Relaxed surfaces of Y3Sc2Ga3O12 (Ia-3d)

Miller indices refer to the conventional cell with roughly a = 12.5 Å. A slab's termination, or an adsorbate's site, needn't be the most stable one. Unless it was free, the lattice is the bulk crystal's, which may come from another functional.

A (210) slab (48 Ga, 192 O, 32 Sc and 48 Y atoms), relaxed in r2SCAN with the first 120 atoms held:
320
Lattice="12.4824 0 0 0 27.9114 0 0 0 26.4732" pbc="T T F"
O 5.51 6.131 11.345
O 8.63 7.885 11.285
O 7.432 10.411 11.336
O 0.732 20.086 11.345
O 10.093 21.841 11.285
O 11.292 24.367 11.336
O 12.13 4.183 11.711
O 0.732 6.76 11.66
O 6.593 18.139 11.711
O 5.51 20.716 11.66
Y 1.56 2.791 11.833
Ga 4.681 2.791 11.833
Y 7.801 2.791 11.833
Ga 10.922 2.791 11.833
Y 3.121 6.28 11.833
Ga 9.362 6.28 11.833
Sc 3.121 9.769 11.833
Sc 9.362 9.769 11.833
Y 3.121 13.258 11.833
Ga 9.362 13.258 11.833
Ga 1.56 16.747 11.833
Y 4.681 16.747 11.833
Ga 7.801 16.747 11.833
Y 10.922 16.747 11.833
Y 3.121 20.236 11.833
Ga 9.362 20.236 11.833
Sc 3.121 23.725 11.833
Sc 9.362 23.725 11.833
Y 3.121 27.214 11.833
Ga 9.362 27.214 11.833
O 12.13 1.399 11.955
O 5.51 12.778 12.007
O 6.593 15.355 11.955
O 0.732 26.733 12.007
O 11.292 9.127 12.33
O 0.732 13.407 12.321
O 7.432 23.083 12.33
O 5.51 27.363 12.321
O 10.093 11.653 12.381
O 8.63 25.609 12.381
Y 0 11.165 12.531
Ga 6.241 11.165 12.531
Ga 0 25.12 12.531
Y 6.241 25.12 12.531
O 3.473 1.604 12.57
O 8.171 5.085 12.587
O 5.051 9.757 12.645
O 2.769 15.56 12.57
O 10.552 19.041 12.587
O 1.19 23.712 12.645
O 5.889 3.529 13.02
O 2.389 11.338 13.011
O 0.352 17.484 13.02
O 3.852 25.294 13.011
O 9.714 2.913 13.225
O 1.93 4.771 13.216
Sc 0 5.582 13.229
Sc 6.241 5.582 13.229
O 10.552 6.394 13.241
O 2.769 8.251 13.232
O 9.01 16.869 13.225
O 4.311 18.726 13.216
Sc 0 19.538 13.229
Sc 6.241 19.538 13.229
O 8.171 20.35 13.241
O 3.473 22.207 13.232
O 6.593 7.636 13.437
O 8.63 13.782 13.446
O 12.13 21.592 13.437
O 10.093 27.738 13.446
O 7.432 1.408 13.812
O 11.292 15.364 13.812
Y 0 0 13.926
Ga 6.241 0 13.926
O 4.311 6.079 13.871
O 9.01 9.56 13.887
Ga 0 13.956 13.926
Y 6.241 13.956 13.926
O 1.93 20.035 13.871
O 9.714 23.516 13.887
O 1.19 2.038 14.127
O 6.973 11.713 14.136
O 3.852 13.467 14.076
O 5.051 15.993 14.127
O 11.751 25.669 14.136
O 2.389 27.423 14.076
O 0.352 9.765 14.502
O 11.751 12.343 14.451
O 5.889 23.721 14.502
O 6.973 26.298 14.451
Sc 3.121 1.396 14.624
Sc 9.362 1.396 14.624
Ga 3.121 4.885 14.624
Y 9.362 4.885 14.624
Ga 1.56 8.373 14.624
Y 4.681 8.373 14.624
Ga 7.801 8.373 14.624
Y 10.922 8.373 14.624
Ga 3.121 11.862 14.624
Y 9.362 11.862 14.624
Sc 3.121 15.351 14.624
Sc 9.362 15.351 14.624
Ga 3.121 18.84 14.624
Y 9.362 18.84 14.624
Y 1.56 22.329 14.624
Ga 4.681 22.329 14.624
Y 7.801 22.329 14.624
Ga 10.922 22.329 14.624
Ga 3.121 25.818 14.624
Y 9.362 25.818 14.624
O 0.352 6.982 14.746
O 5.889 20.937 14.746
O 11.751 4.404 14.798
O 6.973 18.36 14.798
O 5.051 0.754 15.121
O 6.973 5.034 15.112
O 1.19 14.709 15.121
O 11.751 18.99 15.112
O 3.852 3.279 15.173
O 2.389 17.235 15.173
O 12.242 10.724 7.886
O 6.482 24.679 7.886
O 8.504 2.604 7.957
O 10.219 16.559 7.957
O 3.356 12.53 8.081
O 2.885 26.486 8.081
O 11.286 4.298 8.308
O 2.638 9.388 8.269
O 7.437 18.254 8.308
O 3.604 23.344 8.269
O 3.802 2.031 8.432
O 9.513 12.381 8.363
O 2.439 15.987 8.432
O 9.21 26.337 8.363
Y 6.312 2.537 8.539
Y 12.411 16.493 8.539
Ga 12.219 2.802 8.641
Ga 6.505 16.757 8.641
O 6.986 0.513 8.673
O 5.076 4.591 8.661
O 11.738 14.469 8.673
O 1.165 18.547 8.661
O 11.563 1.203 8.785
O 7.161 15.158 8.785
Ga 3.164 0.294 8.889
Y 9.19 0.606 8.933
Ga 10.888 11.264 8.883
Ga 3.077 14.25 8.889
Y 9.534 14.562 8.933
Ga 7.835 25.22 8.883
Sc 3.251 3.903 9.028
Sc 9.319 3.987 9.045
Y 1.519 11.167 8.972
Ga 4.593 11.382 9.013
O 5.993 12.588 8.973
Sc 2.99 17.858 9.028
Sc 9.404 17.943 9.045
Y 4.723 25.123 8.972
Ga 1.648 25.337 9.013
O 0.248 26.544 8.973
Ga 2.812 7.891 9.108
Ga 3.429 21.846 9.108
O 7.207 7.064 9.172
Y 9.404 7.746 9.249
O 5.816 9.939 9.168
O 11.517 21.02 9.172
Y 9.32 21.702 9.249
O 0.425 23.895 9.168
O 2.289 6.148 9.34
Y 7.73 11.354 9.272
O 3.953 20.103 9.34
Y 10.993 25.31 9.272
O 1.196 3.525 9.457
O 11.663 7.692 9.543
O 5.045 17.481 9.457
O 7.061 21.648 9.543
Ga 6.275 5.557 9.708
O 9.599 9.905 9.653
Ga 12.448 19.513 9.708
O 9.124 23.861 9.653
Y 12.418 5.615 9.79
Y 6.305 19.571 9.79
O 7.447 4.129 9.923
O 11.277 18.084 9.923
O 1.813 13.433 9.958
O 4.428 27.389 9.958
O 9.987 5.738 10.179
O 8.737 19.694 10.179
Sc 0.026 0.032 10.331
O 1.964 0.761 10.332
Sc 6.216 13.987 10.331
O 4.277 14.717 10.332
O 11.96 11.846 10.367
Sc 12.404 13.856 10.443
O 6.763 25.802 10.367
Sc 6.319 27.811 10.443
O 9.741 2.692 10.463
O 3.509 11.291 10.54
O 8.125 13.183 10.515
O 8.983 16.648 10.463
O 2.732 25.246 10.54
O 10.598 27.138 10.515
O 5.908 2.038 10.718
O 3.798 8.115 10.671
O 0.334 15.994 10.718
O 2.443 22.07 10.671
Y 6.136 8.466 10.788
Y 0.105 22.421 10.788
O 1.196 9.722 11.005
O 5.045 23.678 11.005
O 8.234 0.559 11.129
O 3.433 3.951 11.059
Ga 12.439 8.387 11.05
O 10.49 14.514 11.129
O 2.808 17.906 11.059
Ga 6.285 22.343 11.05
Y 6.31 2.79 15.238
Y 12.413 16.746 15.238
Ga 12.478 2.783 15.336
Ga 6.246 16.738 15.336
O 9.045 7.205 15.436
O 4.276 10.634 15.405
O 9.679 21.161 15.436
O 1.965 24.589 15.405
O 11.297 1.405 15.464
O 7.427 15.361 15.464
O 8.688 3.042 15.826
O 6.649 9.12 15.84
O 10.035 16.998 15.826
O 12.074 23.075 15.84
O 9.733 13.823 15.948
O 8.99 27.779 15.948
O 2.709 8.479 16.039
Sc 6.19 11.193 16.035
O 1.946 11.975 16.022
O 3.532 22.434 16.039
Sc 0.051 25.148 16.035
O 4.295 25.931 16.022
O 10.564 10.325 16.114
Sc 0.052 11.227 16.095
O 8.16 24.281 16.114
Sc 6.19 25.183 16.095
O 5.883 13.213 16.241
O 0.358 27.169 16.241
O 2.444 5.338 16.327
O 3.798 19.294 16.327
O 2.655 1.187 16.641
Y 0.049 5.654 16.597
O 5.012 7.001 16.558
O 3.586 15.142 16.641
Y 6.192 19.609 16.597
O 1.23 20.956 16.558
Ga 6.26 5.646 16.702
O 8.169 11.638 16.707
Ga 12.464 19.602 16.702
O 10.555 25.594 16.707
O 11.302 7.665 17.014
O 7.422 21.621 17.014
O 0.662 3.394 17.119
O 10.176 5.134 17.132
O 5.579 17.35 17.119
O 8.548 19.09 17.132
O 6.702 1.43 17.243
O 12.022 15.386 17.243
Y 3.207 3.246 17.277
O 5.419 4.091 17.282
Ga 9.193 10.29 17.292
Y 1.588 13.951 17.317
Y 3.034 17.202 17.277
O 0.822 18.047 17.282
Ga 9.53 24.246 17.292
Y 4.653 27.906 17.317
Sc 9.263 7.006 17.419
Sc 3.127 7.145 17.405
Y 7.924 13.923 17.375
Sc 9.461 20.962 17.419
Sc 3.114 21.1 17.405
Y 10.799 27.879 17.375
Y 3.298 10.554 17.531
O 12.257 12.7 17.452
Ga 4.663 13.814 17.48
Ga 10.869 13.875 17.469
Y 2.943 24.51 17.531
O 6.466 26.656 17.452
Ga 1.578 27.77 17.48
Ga 7.855 27.831 17.469
Ga 9.247 3.514 17.563
Ga 9.477 17.47 17.563
O 0.9 10.033 17.716
O 5.341 23.989 17.716
O 7.377 6.544 17.829
Ga 0.275 8.417 17.811
O 5.523 10.612 17.829
O 11.347 20.5 17.829
Ga 5.966 22.373 17.811
O 0.719 24.568 17.829
Y 6.129 8.55 17.968
Y 0.112 22.506 17.968
O 10.544 2.288 18.099
O 8.179 16.244 18.099
O 1.163 6.886 18.17
O 8.637 8.881 18.186
O 3.354 12.764 18.161
O 5.078 20.842 18.17
O 10.086 22.837 18.186
O 2.887 26.72 18.161
O 3.947 8.518 18.525
O 2.295 22.473 18.525
O 0.31 0.71 18.567
O 4.36 2.014 18.649
Sc 6.248 2.788 18.577
O 5.931 14.666 18.567
O 1.882 15.97 18.649
Sc 12.476 16.744 18.577
Sc 12.279 2.509 18.671
O 9.565 13.663 18.673
Sc 6.445 16.465 18.671
O 9.159 27.619 18.673
O 7.985 3.622 18.824
O 10.739 17.578 18.824

A (110) slab (24 Ga, 96 O, 16 Sc and 24 Y atoms), relaxed in r2SCAN with the first 82 atoms held:
160
Lattice="10.8101 0 0 -3.6034 10.1918 0 0 0 32.9527" pbc="T T F"
O 7.696 1.306 12.063
O 4.916 8.886 12.063
O 2.697 2.346 12.332
O -0.895 7.846 12.332
Y 2.703 0 12.656
Ga 4.504 2.548 12.656
Y 6.306 5.096 12.656
Ga -2.703 7.644 12.656
O 4.916 0.777 12.98
O -3.115 9.415 12.98
O -0.468 5.049 13.249
O 2.27 5.143 13.249
O 9.915 1.529 13.747
O 2.697 8.663 13.747
Ga 8.108 1.911 13.759
Y 0.901 3.185 13.759
Y 0.901 7.007 13.759
Ga 4.504 8.281 13.759
O 4.937 3.722 14.015
O 7.675 6.47 14.015
O 7.675 3.675 14.096
O 4.937 6.517 14.096
O 1.74 1.134 14.594
O 0.062 9.058 14.594
Sc 0 0 14.863
Sc 5.405 0 14.863
Sc -1.802 5.096 14.863
Sc 3.603 5.096 14.863
O 7.145 1.134 15.131
O 5.467 9.058 15.131
O 2.27 3.675 15.629
O -0.468 6.517 15.629
O -0.468 3.722 15.71
O 2.27 6.47 15.71
O 4.51 1.529 15.979
Ga 2.703 1.911 15.966
Y 6.306 3.185 15.966
Y 6.306 7.007 15.966
Ga -0.901 8.281 15.966
O -2.708 8.663 15.979
O 4.937 5.049 16.476
O 7.675 5.143 16.476
O 10.321 0.777 16.745
O 2.291 9.415 16.745
Y 8.108 0 17.069
Ga -0.901 2.548 17.069
Y 0.901 5.096 17.069
Ga 2.703 7.644 17.069
O 8.102 2.346 17.394
O 4.51 7.846 17.394
O 2.291 1.306 17.662
O -0.489 8.886 17.662
Y 4.504 0.637 18.172
O 5.467 2.882 18.16
Ga 4.504 4.459 18.172
Ga 8.108 5.733 18.172
O 7.145 7.31 18.16
Y -2.703 9.555 18.172
O 0.062 3.347 18.428
O 1.74 6.845 18.428
O 2.697 4.279 18.51
O -0.895 5.913 18.51
O 6.718 0.53 19.007
O 5.894 9.662 19.007
Sc 1.802 2.548 19.276
Sc 7.207 2.548 19.276
Sc 0 7.644 19.276
Sc 5.405 7.644 19.276
O 7.696 4.566 19.544
O 4.916 5.625 19.544
O 0.906 0.817 20.042
O 0.895 9.375 20.042
O 3.542 1.749 20.123
O -1.74 8.443 20.123
Ga 9.909 0.637 20.379
O 8.947 2.214 20.392
Y -0.901 4.459 20.379
Y 2.703 5.733 20.379
O 3.665 7.978 20.392
Ga 2.703 9.555 20.379
O 1.313 3.79 20.89
O 0.489 6.402 20.89
O 10.43 0.57 7.754
O 3.083 5.605 7.907
O -1.221 4.161 7.953
Ga -0.655 2.423 8.305
Y 0.811 5.042 8.528
Y 8.398 0 8.553
O 1.062 2.874 8.596
Ga 2.757 7.211 8.574
O 0.98 7.368 8.597
O 6.675 3.75 8.895
O 5.964 6.334 8.906
O -1.866 8.23 9.119
Ga -2.888 9.734 9.094
Y 7.978 5.5 9.187
O 3.687 2.355 9.254
Y 4.641 4.518 9.272
O 3.786 8.404 9.379
O 6.405 0.754 9.58
Ga 4.608 0.935 9.625
O 8.986 1.765 9.646
O 6.251 9.331 9.858
O -0.597 5.734 10.182
Sc -0.211 7.781 10.244
O 2.214 4.608 10.268
Sc 1.872 2.565 10.393
Sc 7.221 2.608 10.417
Sc 5.525 7.508 10.432
O 1.264 0.584 10.563
O 0.493 9.752 10.673
O 8.115 4.278 11.202
O 4.496 5.879 11.216
O 5.481 3.298 11.314
O 7.179 6.796 11.334
O 0.085 2.923 11.55
Ga -0.898 4.499 11.542
O 1.753 7.38 11.505
Y 9.948 0.655 11.609
Ga 2.691 5.776 11.579
Y 2.723 9.517 11.612
O 6.326 2.819 21.155
O 6.311 7.39 21.152
Ga 4.547 2.538 21.429
Y 6.309 5.117 21.434
Y 2.726 -0.001 21.479
Ga 8.082 7.688 21.468
O 4.132 4.302 21.865
O 8.502 5.915 21.881
O 5.796 10.18 22.015
O 3.065 10.165 22.087
O -0.857 3.705 22.537
O 2.701 6.502 22.523
Ga 0.898 3.162 22.613
Ga 0.939 7.005 22.581
Y 8.077 1.846 22.686
Y 4.345 8.32 22.749
O 4.119 1.398 22.797
O 0.407 8.757 22.801
O -2.324 8.841 22.874
O 1.376 1.38 22.991
O 7.296 4.062 23.546
O 5.338 6.147 23.536
Sc 10.553 0.153 23.627
Sc -1.721 5.138 23.639
Sc 3.55 5.059 23.64
Sc 1.831 10.017 23.839
O 1.963 3.869 23.927
O -0.097 6.323 23.939
O 9.511 1.584 24.224
O 2.925 8.554 24.294
O 6.503 1.5 24.412
O 6.021 8.71 24.416
Y 2.982 1.937 24.539
Ga 6.071 3.195 24.526
Ga 6.589 7.046 24.465
Y -0.974 8.251 24.513
O 4.428 3.654 24.982
O 8.224 6.6 24.955
O -0.135 10.129 25.143

A (310) slab (36 Ga, 144 O, 24 Sc and 36 Y atoms), relaxed in r2SCAN with the first 102 atoms held:
240
Lattice="12.4824 0 0 -6.2412 19.7364 0 0 0 28.4599" pbc="T T F"
O 6.593 5.547 11.872
O 7.432 0.565 11.959
Y 3.121 3.454 12.048
Ga 9.362 3.454 12.048
O -1.93 9.285 11.976
Y 0 18.256 12.048
Ga 6.241 18.256 12.048
O 3.473 12.511 12.168
O 5.51 3.003 12.288
O 2.389 17.794 12.265
O 8.171 10.674 12.439
Sc 3.121 0 12.542
Sc 9.362 0 12.542
O 0.732 3.671 12.51
O 2.769 5.837 12.453
Sc 0 9.868 12.542
Sc 6.241 9.868 12.542
O -0.352 11.931 12.458
O 0.352 7.806 12.625
O 4.311 9.063 12.644
O -2.769 13.899 12.63
O -0.732 16.066 12.573
O 10.093 1.942 12.818
O 6.973 16.733 12.795
O 9.01 7.225 12.915
Y 0 1.48 13.035
Ga 6.241 1.48 13.035
Y -3.121 16.283 13.035
Ga 3.121 16.283 13.035
O 1.93 10.451 13.107
O 5.051 19.171 13.124
O 5.889 14.189 13.211
O 5.051 0.103 13.347
O 2.389 1.72 13.486
Ga -1.56 12.829 13.528
Y 1.56 12.829 13.528
Ga 4.681 12.829 13.528
Y 7.801 12.829 13.528
O 8.63 4.201 13.571
O -1.19 5.818 13.71
O 5.889 11.468 13.846
O 5.051 6.486 13.932
O 1.93 15.206 13.95
Ga 0 4.441 14.022
Y 6.241 4.441 14.022
Ga 3.121 9.375 14.022
Y 9.362 9.375 14.022
O -3.473 18.432 14.141
O 3.852 3.978 14.239
O 6.973 8.924 14.261
O -2.769 11.758 14.426
O 4.311 16.594 14.413
O 0.352 17.852 14.432
O 6.973 2.25 14.546
Sc 3.121 5.921 14.515
Sc 9.362 5.921 14.515
O -0.732 9.592 14.484
Sc 0 15.789 14.515
Sc 6.241 15.789 14.515
O 9.01 0.084 14.604
O -0.352 13.727 14.599
O -4.311 14.984 14.618
O -0.732 2.918 14.769
O 2.389 7.863 14.792
O 3.473 13.146 14.889
Ga 3.121 2.467 15.009
Y 9.362 2.467 15.009
Y 0 7.401 15.009
Ga 6.241 7.401 15.009
O 1.19 5.356 15.098
O -1.93 16.372 15.08
O 0.352 0.374 15.184
O 7.432 6.023 15.321
O -2.389 7.641 15.46
O 3.852 10.122 15.545
Ga -4.681 18.75 15.502
Y -1.56 18.75 15.502
Ga 1.56 18.75 15.502
Y 4.681 18.75 15.502
O 1.19 11.739 15.683
O 6.593 17.389 15.82
O 4.311 1.391 15.924
O 7.432 12.407 15.906
Ga 0 10.362 15.995
Y 6.241 10.362 15.995
Ga -3.121 15.296 15.995
Y 3.121 15.296 15.995
O 9.714 4.616 16.115
O 8.63 9.899 16.212
O 5.51 14.845 16.235
O 1.93 2.779 16.386
O 5.889 4.036 16.405
O 2.769 17.679 16.4
Sc 0 1.974 16.489
Sc 6.241 1.974 16.489
O 5.51 8.171 16.52
Sc -3.121 11.842 16.489
Sc 3.121 11.842 16.489
O 0.732 15.513 16.458
O 10.552 1.168 16.591
O 3.473 6.005 16.578
O 0.352 19.647 16.573
O 10.189 6.148 7.719
O 7.44 7.918 7.879
Ga 3.083 11.353 7.875
O 1.14 8.375 8.066
O 2.329 5.934 8.16
O 3.385 1.01 8.293
Y -0.104 6.243 8.304
O 12.163 0.34 8.426
Ga 6.49 6.459 8.372
O -0.945 10.872 8.389
Y -3.121 11.224 8.351
Sc 2.992 7.875 8.638
O 7.163 11.541 8.577
O 9.493 2.082 8.729
O -0.722 4.234 8.719
O 7.132 4.887 8.744
Sc 9.371 7.613 8.658
O 3.877 9.791 8.819
O -4.014 18.486 8.932
Y 9.535 4.298 8.991
O 5.014 7.316 8.968
Ga -0.051 9.368 9.029
Ga 2.908 4.647 9.218
Y 6.223 9.394 9.166
Ga 10.864 1.051 9.405
O 5.876 2.315 9.376
O -1.215 7.974 9.422
Y 1.51 0.785 9.463
O 8.794 9.559 9.492
Ga 4.649 0.923 9.598
O 2.336 12.092 9.564
Y 7.691 1.158 9.804
O 5.062 13.738 9.834
O 1.93 3.355 9.952
Ga 6.291 12.375 9.99
O -0.319 19.376 10.021
O -1.145 14.269 10.066
O 8.981 6.558 10.247
Y -0.02 12.269 10.176
Ga -3.396 17.482 10.171
O -2.551 11.949 10.284
O 1.108 16.608 10.269
Y 3.19 17.394 10.255
O 3.353 19.577 10.349
O 4.289 4.844 10.383
Sc -0.047 3.816 10.543
Sc 6.221 3.927 10.47
O 0.386 5.978 10.512
O 2.775 7.947 10.633
O 0.711 10.125 10.576
Sc 3.156 13.67 10.616
O -0.473 1.837 10.732
O 8.117 3.192 10.733
Sc -3.05 13.937 10.696
O -3.905 15.792 10.672
O 5.406 17.347 10.651
O 5.535 10.855 10.798
O 3.479 1.305 11.032
Y 3.103 10.327 11.006
Ga 0.092 15.308 11.019
O 10.531 4.538 11.13
Ga -3.122 10.328 11.097
O 7.483 13.308 11.087
O 6.591 8.278 11.165
Y 6.112 15.294 11.163
O 1.215 13.838 11.361
O 3.746 15.464 11.484
Y -1.558 6.824 11.606
Ga 1.55 6.896 11.59
Ga 7.79 6.889 11.604
O -2.418 17.94 11.621
Y 4.684 6.877 11.657
O -5.019 19.546 11.686
O 0.644 8.801 16.717
O -2.351 13.78 16.718
O -3.494 19.032 16.84
O 8.122 2.512 16.883
O -1.168 11.365 17.029
Y 0.069 13.319 16.977
Ga 6.245 13.316 17.034
Ga 9.332 8.309 17.063
Y 3.082 8.26 17.181
O 5.082 11.93 17.293
Y 7.773 4.893 17.417
O 2.454 13.649 17.417
Y 1.571 4.92 17.455
O -0.704 6.217 17.493
Ga 10.838 4.607 17.614
Ga 4.642 4.873 17.571
O -3.806 15.986 17.589
O -1.226 17.649 17.594
O -0.175 3.573 17.683
O 8.161 7.136 17.81
Y 6.254 16.34 17.86
O 5.087 18.397 17.907
Ga 9.377 1.823 18.045
O 2.682 10.537 18.005
Ga 0.058 16.375 17.967
Y 3.303 1.649 18.057
O 0.932 1.058 18.283
O 5.536 1.711 18.348
O -1.908 8.87 18.255
O 3.355 3.853 18.386
O 1.71 6.985 18.396
Sc 6.238 7.769 18.357
Sc -0.051 7.943 18.439
O 6.715 9.84 18.379
O 3.905 15.968 18.357
Sc -3.096 17.943 18.422
Sc 3.023 18.006 18.401
O 5.956 5.767 18.477
O -3.608 11.994 18.458
O 9.599 3.641 18.663
O 6.879 14.182 18.674
O -0.789 14.889 18.703
Ga -5.957 19.239 18.653
O 8.764 0.231 18.783
Y -3.032 14.075 18.839
Y -0.093 19.467 18.787
O 4.436 8.534 18.942
O 1.168 17.493 18.895
O 0.436 12.248 19.117
Ga 3.001 14.441 19.068
O -5.076 17.765 19.21
O -2.277 19.456 19.317
Y 4.566 10.669 19.362
Y -1.586 10.793 19.374
Ga 1.583 10.764 19.528
Ga 7.838 10.757 19.494
O 0.233 9.553 19.702
O 4.268 13.296 19.769
Sc -0.01 13.807 20.232
Sc 5.996 13.477 20.334
O 1.699 14.734 20.255
O 6.465 11.67 20.403
O -1.913 13.151 20.407
O 9.171 10.099 20.47
O 2.912 10.884 20.733

A (310) slab (36 Ga, 144 O, 24 Sc and 36 Y atoms), relaxed in r2SCAN with the first 102 atoms held:
240
Lattice="12.4824 0 0 -6.2412 19.7364 0 0 0 28.4599" pbc="T T F"
O 6.593 5.547 11.872
O 7.432 0.565 11.959
Y 3.121 3.454 12.048
Ga 9.362 3.454 12.048
O -1.93 9.285 11.976
Y 0 18.256 12.048
Ga 6.241 18.256 12.048
O 3.473 12.511 12.168
O 5.51 3.003 12.288
O 2.389 17.794 12.265
O 8.171 10.674 12.439
Sc 3.121 0 12.542
Sc 9.362 0 12.542
O 0.732 3.671 12.51
O 2.769 5.837 12.453
Sc 0 9.868 12.542
Sc 6.241 9.868 12.542
O -0.352 11.931 12.458
O 0.352 7.806 12.625
O 4.311 9.063 12.644
O -2.769 13.899 12.63
O -0.732 16.066 12.573
O 10.093 1.942 12.818
O 6.973 16.733 12.795
O 9.01 7.225 12.915
Y 0 1.48 13.035
Ga 6.241 1.48 13.035
Y -3.121 16.283 13.035
Ga 3.121 16.283 13.035
O 1.93 10.451 13.107
O 5.051 19.171 13.124
O 5.889 14.189 13.211
O 5.051 0.103 13.347
O 2.389 1.72 13.486
Ga -1.56 12.829 13.528
Y 1.56 12.829 13.528
Ga 4.681 12.829 13.528
Y 7.801 12.829 13.528
O 8.63 4.201 13.571
O -1.19 5.818 13.71
O 5.889 11.468 13.846
O 5.051 6.486 13.932
O 1.93 15.206 13.95
Ga 0 4.441 14.022
Y 6.241 4.441 14.022
Ga 3.121 9.375 14.022
Y 9.362 9.375 14.022
O -3.473 18.432 14.141
O 3.852 3.978 14.239
O 6.973 8.924 14.261
O -2.769 11.758 14.426
O 4.311 16.594 14.413
O 0.352 17.852 14.432
O 6.973 2.25 14.546
Sc 3.121 5.921 14.515
Sc 9.362 5.921 14.515
O -0.732 9.592 14.484
Sc 0 15.789 14.515
Sc 6.241 15.789 14.515
O 9.01 0.084 14.604
O -0.352 13.727 14.599
O -4.311 14.984 14.618
O -0.732 2.918 14.769
O 2.389 7.863 14.792
O 3.473 13.146 14.889
Ga 3.121 2.467 15.009
Y 9.362 2.467 15.009
Y 0 7.401 15.009
Ga 6.241 7.401 15.009
O 1.19 5.356 15.098
O -1.93 16.372 15.08
O 0.352 0.374 15.184
O 7.432 6.023 15.321
O -2.389 7.641 15.46
O 3.852 10.122 15.545
Ga -4.681 18.75 15.502
Y -1.56 18.75 15.502
Ga 1.56 18.75 15.502
Y 4.681 18.75 15.502
O 1.19 11.739 15.683
O 6.593 17.389 15.82
O 4.311 1.391 15.924
O 7.432 12.407 15.906
Ga 0 10.362 15.995
Y 6.241 10.362 15.995
Ga -3.121 15.296 15.995
Y 3.121 15.296 15.995
O 9.714 4.616 16.115
O 8.63 9.899 16.212
O 5.51 14.845 16.235
O 1.93 2.779 16.386
O 5.889 4.036 16.405
O 2.769 17.679 16.4
Sc 0 1.974 16.489
Sc 6.241 1.974 16.489
O 5.51 8.171 16.52
Sc -3.121 11.842 16.489
Sc 3.121 11.842 16.489
O 0.732 15.513 16.458
O 10.552 1.168 16.591
O 3.473 6.005 16.578
O 0.352 19.647 16.573
O 10.19 6.147 7.718
O 7.442 7.92 7.876
Ga 3.084 11.345 7.892
O 1.143 8.375 8.066
O 2.334 5.929 8.161
O 3.372 1.131 8.302
Y -0.103 6.24 8.305
O 12.159 0.342 8.428
Ga 6.492 6.461 8.372
O -0.944 10.872 8.387
Y -3.12 11.224 8.351
Sc 2.992 7.867 8.638
O 7.164 11.541 8.576
O 9.49 2.084 8.724
O -0.722 4.233 8.719
O 7.136 4.891 8.743
Sc 9.373 7.613 8.657
O 3.875 9.793 8.813
O -4.019 18.47 8.936
Y 9.534 4.297 8.992
O 5.017 7.321 8.966
Ga -0.049 9.368 9.029
Ga 2.915 4.636 9.212
Y 6.231 9.394 9.167
Y 1.524 0.774 9.444
Ga 10.86 1.056 9.406
O 5.888 2.325 9.373
O -1.215 7.977 9.418
O 8.791 9.559 9.492
Ga 4.645 0.946 9.585
O 2.34 12.092 9.557
Y 7.69 1.159 9.804
O 5.062 13.738 9.833
O 1.927 3.365 9.966
Ga 6.291 12.374 9.99
O -0.329 19.39 10.013
O -1.145 14.269 10.065
O 8.982 6.561 10.247
Y -0.025 12.27 10.177
Ga -3.397 17.478 10.174
O -2.549 11.947 10.284
O 1.106 16.611 10.271
Y 3.191 17.396 10.255
O 3.352 19.578 10.348
O 4.293 4.844 10.379
Sc -0.046 3.814 10.544
Sc 6.224 3.929 10.47
O 0.383 5.981 10.513
O 2.776 7.947 10.632
O 0.714 10.127 10.575
Sc 3.159 13.673 10.617
O -0.478 1.836 10.73
O 8.12 3.194 10.732
Sc -3.051 13.937 10.698
O -3.904 15.787 10.682
O 5.403 17.346 10.652
O 5.533 10.853 10.796
O 3.48 1.304 11.032
Y 3.104 10.324 11.012
Ga 0.091 15.309 11.019
O 10.531 4.54 11.131
Ga -3.122 10.328 11.098
O 7.483 13.304 11.087
O 6.591 8.278 11.165
Y 6.115 15.296 11.162
O 1.216 13.837 11.356
O 3.745 15.463 11.484
Y -1.557 6.823 11.607
Ga 1.549 6.894 11.589
Ga 7.791 6.889 11.604
O -2.417 17.938 11.625
Y 4.685 6.875 11.658
O -5.02 19.548 11.691
O 0.644 8.801 16.716
O -2.352 13.779 16.717
O -3.494 19.032 16.84
O 8.123 2.514 16.885
O -1.168 11.366 17.027
Y 0.068 13.319 16.978
Ga 6.245 13.316 17.034
Ga 9.333 8.31 17.063
Y 3.082 8.259 17.187
O 5.081 11.931 17.292
Y 7.77 4.898 17.415
O 2.454 13.649 17.417
Y 1.566 4.925 17.456
O -0.705 6.214 17.495
Ga 10.839 4.606 17.612
Ga 4.641 4.874 17.571
O -3.807 15.987 17.589
O -1.226 17.65 17.594
O -0.176 3.57 17.685
O 8.162 7.137 17.811
Y 6.255 16.34 17.859
O 5.086 18.397 17.907
Ga 9.378 1.818 18.044
O 2.682 10.538 18.006
Ga 0.058 16.374 17.967
Y 3.302 1.648 18.056
O 0.932 1.057 18.282
O 5.536 1.711 18.348
O -1.907 8.876 18.252
O 3.354 3.853 18.385
O 1.711 6.985 18.392
Sc 6.235 7.773 18.358
Sc -0.049 7.936 18.438
O 6.718 9.844 18.379
O 3.904 15.968 18.356
Sc -3.096 17.943 18.422
Sc 3.023 18.003 18.401
O 5.955 5.768 18.476
O -3.605 11.993 18.459
O 9.6 3.636 18.661
O 6.88 14.181 18.674
O -0.789 14.888 18.702
Ga -5.958 19.238 18.653
O 8.763 0.229 18.783
Y -3.033 14.075 18.84
Y -0.093 19.467 18.787
O 4.438 8.537 18.944
O 1.167 17.492 18.895
O 0.433 12.248 19.118
Ga 2.999 14.44 19.068
O -5.076 17.765 19.211
O -2.277 19.456 19.318
Y 4.569 10.669 19.361
Y -1.587 10.79 19.374
Ga 1.583 10.763 19.528
Ga 7.84 10.758 19.497
O 0.235 9.551 19.7
O 4.268 13.298 19.77
Sc -0.012 13.807 20.232
Sc 5.997 13.478 20.334
O 1.698 14.735 20.255
O 6.465 11.671 20.404
O -1.916 13.157 20.411
O 9.171 10.102 20.478
O 2.911 10.889 20.732
